Relaxed structures: P63mc ZnS(10-10) [4H polytype] on P4/nmm Bi2OS2(001)

1 cell of ZnS(10-10) on 3 of Bi2OS2(001), with [1-210] along [100]; the film is strained by +4.1% and −4.6% in the plane and −0.1% along its normal. The learned potential PET-MAD placed the film on the substrate, for up to three pairs of terminations. DFT then relaxed up to 6 Å on each side of the interface, with the rest of the substrate held and the rest of the film rigid, and the same atoms of each slab alone.

The interface (24 Bi, 12 O, 48 S and 24 Zn atoms), relaxed in r2SCAN+rVV10:
108
Lattice="3.9508 0 0 0 11.8525 0 0 0 60.48" pbc="T T F"
S 0.004 1.98 7.422
S 0.004 5.93 7.422
S 0.004 9.881 7.422
Bi 1.967 0.002 7.766
Bi 1.967 3.952 7.766
Bi 1.967 7.903 7.766
S 1.976 0.002 10.251
S 1.976 3.952 10.251
S 1.976 7.903 10.251
Bi 0 1.975 11.586
Bi 0 5.926 11.586
Bi 0 9.877 11.586
O 0 0 12.841
O 1.975 1.975 12.841
O 0 3.951 12.841
O 1.975 5.926 12.841
O 0 7.902 12.841
O 1.975 9.877 12.841
Bi 1.975 0 14.096
Bi 1.975 3.951 14.096
Bi 1.975 7.902 14.096
S 0 1.975 15.447
S 0 5.926 15.447
S 0 9.877 15.447
Bi 0 1.975 17.951
Bi 0 5.926 17.951
Bi 0 9.877 17.951
S 1.975 0 18.312
S 1.975 3.951 18.312
S 1.975 7.902 18.312
S 0 1.975 21.29
S 0 5.926 21.29
S 0 9.877 21.29
Bi 1.975 0 21.651
Bi 1.975 3.951 21.651
Bi 1.975 7.902 21.651
S 1.975 0 24.155
S 1.975 3.951 24.155
S 1.975 7.902 24.155
Bi 0 1.975 25.506
Bi 0 5.926 25.506
Bi 0 9.877 25.506
O 0 0 26.761
O 1.975 1.975 26.761
O 0 3.951 26.761
O 1.975 5.926 26.761
O 0 7.902 26.761
O 1.975 9.877 26.761
Bi 1.975 0 28.016
Bi 1.975 3.951 28.016
Bi 1.975 7.902 28.016
S 0.003 1.89 29.333
S 0.003 6.06 29.405
S 0.003 9.843 29.373
S 1.985 3.966 31.406
Bi 0.001 2.136 31.823
Bi 0.007 9.81 31.832
Bi 0.004 5.949 31.926
S 1.991 11.751 32.071
S 1.988 7.853 32.45
Zn 2.018 0.109 34.422
S 2.036 2.341 34.581
S 0.057 5.347 35.293
S 0.046 11.09 35.349
Zn 0.06 3.074 35.533
Zn 0.061 8.907 35.831
Zn 2.033 5.726 36.415
S 2.035 8.095 36.536
Zn 0.056 11.828 37.624
S 0.062 2.252 37.728
S 2.035 5.194 38.712
S 2.032 11.108 38.68
Zn 2.037 2.9 38.753
Zn 2.034 8.815 38.764
Zn 0.06 5.834 39.791
S 0.058 8.132 39.769
Zn 2.036 11.758 40.935
S 2.035 2.205 40.957
Zn 0.059 2.864 42.017
S 0.06 5.161 42.014
Zn 0.059 8.789 41.993
S 0.06 11.087 41.998
Zn 2.036 5.834 43.076
S 2.034 8.132 43.054
S 0.06 2.205 44.242
Zn 0.061 11.758 44.22
Zn 2.035 2.864 45.302
S 2.036 5.161 45.299
Zn 2.034 8.789 45.278
S 2.036 11.087 45.283
S 0.058 8.132 46.339
Zn 0.06 5.834 46.361
S 2.035 2.205 47.527
Zn 2.036 11.758 47.505
Zn 0.06 2.894 48.51
S 0.059 11.103 48.543
S 0.06 5.189 48.609
Zn 0.059 8.805 48.575
Zn 2.035 5.955 49.605
S 2.034 8.221 49.704
S 0.061 2.149 50.727
Zn 0.06 11.579 50.837
Zn 2.036 2.999 51.327
S 2.035 5.164 51.912
S 2.034 11.289 51.942
Zn 2.037 9.024 52.048
Zn 0.059 6.244 52.42
S 0.061 8.295 53.068

The strained slab of P63mc ZnS(10-10) [4H polytype] alone (24 S and 24 Zn atoms), relaxed in r2SCAN+rVV10:
48
Lattice="3.9508 0 0 0 11.8525 0 0 0 32" pbc="T T F"
S 2.04 2.353 6.578
Zn 2.038 0.302 7.229
Zn 0.065 3.082 7.599
S 0.062 5.345 7.707
S 0.064 11.076 7.738
Zn 0.065 8.911 8.323
Zn 2.039 5.637 8.811
S 2.04 8.06 8.924
S 0.063 2.28 9.944
Zn 0.064 0.014 10.043
S 2.039 11.102 11.045
Zn 2.039 2.866 11.07
S 2.039 5.165 11.11
Zn 2.038 8.807 11.137
Zn 0.065 5.821 12.145
S 0.063 8.119 12.123
S 2.04 2.191 13.312
Zn 2.041 11.745 13.289
Zn 0.063 8.776 14.347
Zn 0.064 2.85 14.371
S 0.065 5.148 14.368
S 0.065 11.074 14.352
Zn 2.04 5.821 15.43
S 2.038 8.119 15.408
S 0.064 2.191 16.596
Zn 0.065 11.745 16.574
Zn 2.039 8.776 17.632
S 2.04 11.074 17.637
Zn 2.039 2.85 17.656
S 2.04 5.148 17.653
Zn 0.065 5.821 18.715
S 0.063 8.119 18.693
S 2.04 2.191 19.881
Zn 2.041 11.745 19.859
Zn 0.064 2.881 20.864
Zn 0.064 8.792 20.929
S 0.064 11.089 20.897
S 0.064 5.176 20.963
Zn 2.04 5.941 21.959
S 2.039 8.208 22.058
S 0.065 2.136 23.081
Zn 0.064 11.566 23.191
Zn 2.04 2.986 23.681
S 2.039 5.15 24.266
S 2.039 11.276 24.296
Zn 2.042 9.011 24.402
Zn 0.063 6.231 24.774
S 0.066 8.282 25.422
